Relaxed structures from a DFT study of interstitial H near the interface of amorphous Al2O3 on amorphous InGaZnO4

They can include metastable forms and reference structures, such as a clean host or a free molecule. Learned potentials proposed many of the starting structures, and made any amorphous part.

A periodic cell (Al104Ga40HIn40O316Zn40, charge -1), relaxed in HSE06:
541
Lattice="11 11 0 -11 11 0 0 0 25.6374" pbc="T T T"
O -3.411 9.474 0.237
O 7.581 9.455 0.221
O 0.264 9.91 0.234
O 0.272 20.902 0.225
Ga -2.692 3.746 0.292
Ga -2.706 14.744 0.303
In 2.588 3.943 0.476
In 2.591 14.973 0.478
O -5.294 7.201 0.626
O 5.702 7.171 0.613
Zn -4.145 11.22 0.615
Zn 6.92 11.224 0.637
Zn -7.406 11.534 0.694
Zn 3.545 11.55 0.656
O -2.001 5.322 1.042
In 3.584 7.507 1.04
Ga -5.299 5.322 1.063
In -0.031 6.131 1.135
In -7.412 7.534 1.075
O 1.4 7.708 1.095
In -1.584 9.082 1.082
Ga -5.312 16.294 1.071
O -2.036 16.326 1.073
In -0.061 17.131 1.127
O 1.389 18.695 1.099
In -1.587 20.067 1.052
O -5.144 14.224 1.172
O 5.858 14.23 1.164
O 3.835 5.391 1.269
O 3.848 16.411 1.285
O 3.368 9.792 1.54
O -1.916 2.689 1.612
Zn -0.006 2.882 1.606
O -7.666 9.768 1.568
O -7.939 13.219 1.628
O 3.067 13.224 1.601
O -1.913 13.681 1.602
Zn -0.005 13.885 1.625
O 0.396 0.957 1.718
O 0.396 11.955 1.734
Zn -9.536 9.628 1.822
Zn 1.491 9.639 1.804
O 0.922 4.466 2.175
O -5.368 11.308 2.17
O 0.916 15.492 2.161
O 5.829 11.288 2.305
O -1.324 7.502 2.515
O 8.825 10.556 2.477
O -1.327 18.521 2.524
O -2.146 10.511 2.583
Ga -5.189 13.076 2.555
Ga 5.838 13.108 2.555
O -4.587 5.587 2.846
Zn -2.544 5.781 2.89
O -4.613 16.553 2.856
Zn -2.549 16.77 2.946
O 4.329 7.685 3.039
O -6.644 7.727 3.082
Ga -0.576 11.28 3.13
Ga 10.387 11.288 3.081
In -6.658 9.911 3.42
In 4.318 9.861 3.417
Ga -8.139 13.02 3.424
Ga 2.87 13.024 3.401
Zn -2.133 2.866 3.525
O 0.451 9.688 3.468
Zn -2.153 13.802 3.516
O 0.428 20.727 3.493
O 1.12 6.704 3.675
O 1.129 17.756 3.691
O -3.822 12.936 3.776
O 7.187 13.042 3.803
Ga -0.218 7.939 3.938
O -6.377 13.647 3.885
O 4.622 13.673 3.853
Ga 1.392 15.905 3.925
Ga -0.223 18.973 3.945
Ga 1.383 4.864 3.952
O 2.937 11.33 4.036
Zn -5.962 15.647 3.998
Zn 5.035 15.692 3.967
In 7.4 10.907 4.124
O -8.069 11.338 4.089
O -1.713 4.572 4.254
Zn 2.934 7.097 4.254
In 6.029 7.311 4.29
In -4.936 7.376 4.314
O -4.876 9.439 4.342
In -3.45 10.905 4.319
O 1.673 14.027 4.315
O -1.703 15.502 4.253
Zn 2.946 18.139 4.286
O 1.655 2.997 4.36
O 6.07 9.366 4.367
O -0.876 1.453 4.477
O -0.868 12.452 4.505
O 3.245 16.194 4.528
O 3.246 5.16 4.559
Zn 1.684 10.136 4.97
Zn -9.343 10.182 5.024
O -3.105 17.853 5.024
O -3.089 6.968 5.09
O -7.976 8.849 5.144
O 3.055 8.81 5.099
O 8.752 10.058 5.499
Ga -5.326 13.37 5.531
Ga 5.688 13.399 5.495
O -4.79 15.148 5.529
O 6.173 15.201 5.521
Zn 0.067 13.995 5.567
Zn 0.138 2.961 5.674
O -0.345 8.076 5.718
O -2.119 10.164 5.734
O -0.379 19.11 5.735
O 0.856 15.938 5.817
O 0.873 4.913 5.867
O 6.56 11.868 5.918
In -2.751 5.056 5.955
O -4.444 11.869 5.994
In -2.725 15.938 5.979
O 5.066 6.839 6.133
O -5.946 6.857 6.117
In 2.782 15.022 6.3
In 2.789 4.038 6.373
In 9.776 11.529 6.473
O 4.108 13.297 6.544
O -6.889 13.319 6.597
In -2.361 19.209 6.557
Zn 0.318 6.546 6.732
In -2.255 8.27 6.684
O -10.165 10.734 6.716
O 0.992 10.694 6.661
Zn 0.292 17.545 6.699
In -1.058 11.599 6.785
In 3.877 8.305 6.95
O -1.264 2.585 7.025
In -7.109 8.316 6.96
O -1.377 13.732 6.962
Zn -8.277 11.938 7.149
Zn 2.657 11.942 7.107
O 1.437 13.582 7.075
O 1.484 2.543 7.192
O -6.849 10.411 7.339
O 4.16 10.394 7.309
Zn -5.386 5.394 7.371
O -1.562 6.284 7.391
Zn -5.368 16.426 7.411
O -1.591 17.299 7.36
O 1.769 7.711 7.616
O 1.733 18.701 7.616
In -4.609 10.832 7.748
In 6.332 10.821 7.657
O -3.571 4.442 7.77
O -3.951 8.816 7.84
O 7.054 8.822 7.819
O -3.601 15.486 7.828
Ga 0.862 9.335 7.926
O 3.956 15.484 7.948
Ga 0.824 20.313 7.919
O 3.985 4.507 8
O 8.422 11.417 8.121
O -2.62 11.462 8.283
O -0.852 8.988 8.55
In -2.954 13.589 8.502
In 8.072 13.55 8.466
Ga 4.382 13.712 8.511
O 6.066 12.893 8.621
Ga -6.614 13.735 8.573
O -4.95 12.921 8.679
In 0.248 14.021 8.73
O -0.861 20.06 8.659
In 0.236 3.01 8.819
O -0.058 11.934 8.807
Zn -2.434 5.49 9.007
Zn -2.434 16.553 9.005
O -6.806 8.34 9.056
O 4.157 8.371 9.055
O -7.697 12.192 9.145
O 3.261 12.215 9.063
Ga -7.124 10.235 9.224
Ga 3.819 10.291 9.2
O -5.116 6.116 9.258
O 5.875 6.158 9.302
O -9.037 9.774 9.364
O 1.933 9.821 9.404
O -0.045 1.089 9.563
O -1.585 3.76 9.619
Zn 2.244 7.649 9.606
O -1.53 14.811 9.601
Zn 2.242 18.59 9.581
In -4.703 8.133 9.663
In 6.245 8.185 9.652
O -5.332 10.413 9.847
O 5.65 10.415 9.794
In 9.355 10.897 9.939
O 1.668 3.903 10.001
O 1.621 14.82 10.041
Ga -1.048 7.916 10.097
In -1.522 11.085 10.111
O -2.69 7.022 10.208
Zn -9.353 11.504 10.182
Zn 1.44 11.582 10.204
O -2.672 18.068 10.23
Ga -1.007 18.901 10.159
O 4.534 14.447 10.326
Ga 4.673 5.314 10.385
O 0.468 6.955 10.396
O -6.499 14.458 10.383
Ga 4.694 16.298 10.368
O 0.478 17.894 10.403
Zn 6.127 12.258 10.531
Zn -4.875 12.286 10.584
O 8.084 12.464 10.574
O -2.94 12.606 10.651
O 3.187 6.442 10.784
O 3.207 17.426 10.766
Ga 2.852 3.024 11.186
Ga 2.92 13.985 11.169
O -1.382 9.327 11.279
O -1.242 20.379 11.31
O -0.155 11.951 11.442
In 1.213 5.36 11.578
In -1.812 13.989 11.637
In 1.191 16.28 11.609
In -1.833 2.817 11.703
O -8.842 12.431 11.746
O 2.415 12.359 11.733
O 3.376 9.343 11.879
O -7.635 9.373 11.871
O -5.562 5.933 12.024
O 5.417 5.949 12.044
Zn -3.472 6.239 11.959
Ga -6.795 7.523 11.983
Ga 4.209 7.53 12.006
O -5.127 8.484 11.956
O 5.885 8.497 11.959
Zn -3.497 17.316 11.969
O -0.083 3.717 12.164
O 5.315 12.222 12.246
O -5.779 12.234 12.262
O -0.076 14.645 12.326
O -2.885 4.489 12.407
Zn -5.998 10.337 12.389
Zn 4.963 10.356 12.402
O -2.894 15.578 12.418
O 2.828 4.268 12.506
O 2.863 15.262 12.473
O -0.858 1.144 12.843
Ga 0.971 12.267 12.934
Ga 0.965 1.297 13.126
Ga -1.25 8.866 13.07
Ga -1.213 19.932 13.103
O -2.745 7.687 13.213
O -2.717 18.771 13.216
Ga 2.243 9.105 13.329
O 0.514 8.235 13.413
Ga -8.719 9.125 13.361
Zn 4.353 15.891 13.436
O 0.541 19.279 13.433
Zn 4.321 4.915 13.453
O 3.246 7.34 13.536
H -0.902 12.198 13.458
O 3.266 18.36 13.528
O 0.593 16.59 13.636
O 0.619 5.574 13.66
Ga 5.948 13.035 13.718
Ga -5.081 13.064 13.707
Ga -4.332 8.418 13.766
Ga 6.673 8.452 13.77
O -3.242 13.204 13.793
O 7.797 13.193 13.84
Al -0.009 3.984 13.91
O 1.453 10.735 13.879
O -9.474 10.765 13.962
O 5.872 14.839 14.029
O -5.15 14.869 14.043
Al -3.242 4.055 14.079
O -4.77 10.168 14.084
O 6.232 10.195 14.086
Al 0.072 14.969 14.104
Al -3.245 15.056 14.069
O 1.04 13.488 14.298
O 1.014 2.633 14.361
O -1.583 9.862 14.556
O 9.483 9.93 14.592
Al 0.649 17.963 14.639
Al 0.649 6.951 14.653
In 9.299 12.051 14.819
O -1.523 3.882 14.854
In -1.749 12.055 14.938
O -1.562 14.824 14.879
O -3.544 5.558 15.064
O -7.909 9.223 15.136
O 3.05 9.229 15.112
O -3.529 16.574 15.055
O -5.265 7.594 15.235
O 5.743 7.608 15.225
Al -7.363 7.497 15.339
Al 3.624 7.513 15.344
O 4.124 5.706 15.377
O -5.694 12.45 15.391
O 5.323 12.447 15.395
O 4.123 16.687 15.357
O -0.806 7.196 15.595
Al 1.876 10.445 15.613
O -0.8 18.225 15.594
Al -9.062 10.433 15.704
Al -4.844 10.92 15.677
Al 6.184 10.926 15.689
O 1.969 17.757 15.745
Al -5.179 5.671 15.845
O 1.962 6.76 15.766
O 3.083 14.389 15.849
Al -5.17 16.673 15.824
O 3.067 3.409 15.874
Al -1.187 8.931 16.002
Al -1.173 19.96 16.04
Al 1.386 2.541 16.128
Al 2.478 5.058 16.143
Al -2.362 6.461 16.067
Al 1.421 13.505 16.064
O 0.681 15.248 16.052
Al 2.456 16.036 16.093
Al -2.358 17.483 16.06
O 7.826 11.289 16.244
O -3.207 11.298 16.268
O -8.777 12.01 16.33
O 2.229 11.973 16.316
O -0.48 1.883 16.422
O 0.698 4.27 16.403
O -2.808 8.212 16.39
O 8.195 8.235 16.378
O 0.419 9.663 16.375
Al 4.598 13.745 16.437
Al -6.41 13.756 16.438
O 0.442 20.664 16.405
O -0.448 12.888 16.541
Al -1.161 3.577 16.687
Al -1.167 14.587 16.683
O -5.482 9.738 16.805
O 5.528 9.746 16.804
O -5.251 15.09 16.79
O 5.739 15.087 16.8
Al -4.494 8.202 16.938
Al 6.508 8.209 16.934
O -2.085 5.129 17.22
O 8.069 13.792 17.233
O -2.067 16.146 17.214
O -7.057 7.656 17.301
O 3.957 7.681 17.293
O -2.923 13.801 17.257
O -4.365 6.378 17.38
O -4.349 17.381 17.368
Al -3.72 4.3 17.636
Al -3.715 15.322 17.627
O -8.292 10.161 17.698
O 2.713 10.157 17.733
Al 7.903 12.144 17.789
Al -3.127 12.156 17.817
O 2.589 5.232 17.904
Al -6.827 9.302 17.851
Al 4.184 9.323 17.852
O -6.718 12.924 17.947
O 4.288 12.906 17.942
O 2.506 16.206 17.863
O 1.521 2.543 18.122
Al 0.967 9.576 18.089
O 1.552 13.582 18.065
Al 0.96 20.578 18.117
Al -8.382 12.05 18.168
Al 2.62 12.037 18.156
Al 2.72 17.868 18.343
Al 2.745 6.899 18.352
O -0.723 3.485 18.538
Al 1.115 4.329 18.504
O -0.671 14.528 18.509
O 1.365 7.941 18.565
O -0.806 9.09 18.607
Al -0.118 12.791 18.603
O 1.369 18.943 18.579
O -0.809 20.087 18.614
Al -0.112 1.798 18.734
O -4.282 8.486 18.72
O 6.737 8.49 18.716
O -4.539 11.526 18.662
O 6.487 11.532 18.66
Al 1.155 15.294 18.662
O 0.85 11.208 18.826
O -1.69 11.817 18.765
O 9.328 11.812 18.771
O 0.087 5.753 18.865
O -10.144 11.194 18.878
O 0.124 16.746 18.918
Al -3.797 17.78 19.147
Al -1.552 5.041 19.226
Al -3.807 6.775 19.151
Al -1.541 16.049 19.224
O -3.548 4.727 19.344
Al -0.319 7.433 19.282
O -3.536 15.738 19.336
O -2.06 17.827 19.341
Al -0.309 18.433 19.301
O -2.076 6.825 19.35
Al -5.901 12.5 19.487
Al 5.106 12.494 19.486
O -6.464 9.341 19.635
O 4.556 9.349 19.634
Al -1.521 10.309 19.664
Al 9.485 10.306 19.68
Al -4.633 9.958 19.798
Al 6.379 9.963 19.796
O -7.67 11.87 19.9
O 3.329 11.872 19.905
O 3.46 17.732 19.949
O 3.468 6.77 19.961
O 1.84 4.273 20.307
O 5.951 6.386 20.35
O -5.054 6.383 20.361
O 0.451 12.925 20.433
O -5.014 13.797 20.445
O 1.885 15.24 20.356
O 0.438 1.9 20.51
O -3.016 10.166 20.499
O 7.99 10.174 20.513
O 5.974 13.796 20.459
Al -6.157 7.759 20.74
Al 4.855 7.767 20.745
Al 0.961 11.211 20.711
O 2.037 9.757 20.843
Al -10.033 11.185 20.762
Al -4.852 15.621 20.782
Al 6.15 15.618 20.792
O -8.949 9.74 20.861
O -5.439 11.35 20.892
O 5.569 11.346 20.891
O -1.231 4.707 20.954
Al 2.936 5.474 21.023
O 0.102 7.465 21.007
Al 3.735 10.441 20.956
Al -7.261 10.451 20.952
O -1.235 15.704 20.951
O 0.1 18.466 21.025
O -0.574 10.399 21.098
Al 2.953 16.472 21.065
O -0.572 21.377 21.12
Al 1.313 3.034 21.451
O -4.806 8.787 21.453
O 6.209 8.777 21.456
Al 1.3 13.991 21.477
O 4.361 4.565 21.609
O 4.378 15.57 21.641
Al 0.069 5.774 21.811
Al 1.653 8.175 21.764
Al -4.4 12.666 21.807
Al 6.595 12.658 21.813
Al 0.058 16.768 21.817
Al 1.656 19.159 21.784
O -7.384 8.244 22.005
O 3.622 8.301 21.993
O 1.843 6.298 22.143
Al -3.407 9.617 22.127
Al 7.592 9.617 22.137
O -2.738 13.344 22.243
O 8.257 13.341 22.241
O 1.828 17.275 22.158
O -3.814 4.853 22.305
O -3.82 15.852 22.296
Al -2.134 4.197 22.39
Al -2.137 15.194 22.392
O 0.996 11.484 22.526
O -8.314 13.451 22.488
O 2.691 13.46 22.509
O 0.469 4.001 22.631
O -9.993 11.43 22.573
O 0.44 14.972 22.632
O -7.148 10.926 22.748
O 3.858 10.939 22.759
Al -0.396 10.252 22.873
Al -6.861 14.368 22.895
Al 4.148 14.363 22.913
Al -0.398 21.227 22.898
O -1.945 9.078 22.984
O 9.051 9.069 22.998
O -4.002 11.109 22.993
O 6.995 11.105 23.008
O -1.202 5.941 23.093
O -5.388 13.412 23.103
O 5.61 13.389 23.125
O -1.212 16.929 23.094
O 0.758 8.865 23.268
Al -8.529 11.858 23.321
Al 2.461 11.857 23.304
O 0.754 19.832 23.282
O -5.958 6.457 23.589
O 5.032 6.466 23.555
Al -6.841 7.921 23.631
Al 4.15 7.932 23.613
Al -4.414 5.767 23.707
Al -5.651 10.839 23.692
Al 5.349 10.843 23.72
Al -4.431 16.759 23.699
Al -1.708 7.467 23.757
Al -1.719 18.453 23.758
Al -2.305 12.721 23.861
Al 8.701 12.718 23.855
O -1.68 3.536 24.18
O -3.409 7.17 24.183
O -5.618 9.14 24.232
O 5.371 9.137 24.237
O -1.011 11.53 24.176
O 9.985 11.522 24.185
O -1.693 14.538 24.194
O -3.418 18.155 24.178
Al 0.104 3.928 24.314
Al 0.094 14.916 24.321
O 2.831 8.053 24.741
O -6.938 14.486 24.66
O 4.072 14.488 24.676
O 2.843 19.052 24.759
Al 1.042 8.4 25
O -8.835 11.542 24.984
O 2.132 11.528 24.958
Al -5.282 13.662 25
Al 5.72 13.651 25.016
Al 1.053 19.385 25.01
O -4.299 4.619 25.096
O -4.319 15.602 25.082
O 1.009 5.12 25.211
O -0.731 7.672 25.226
Al -4.426 8.23 25.184
Al 6.561 8.214 25.177
O -5.818 11.831 25.155
O 5.198 11.817 25.21
O -3.503 12.957 25.166
O 7.509 12.961 25.168
O 0.999 16.121 25.202
O -0.74 18.658 25.226
O 0.568 2.561 25.317
O 0.561 13.561 25.332
Al 0.45 0.735 25.492
Al 0.429 11.739 25.501
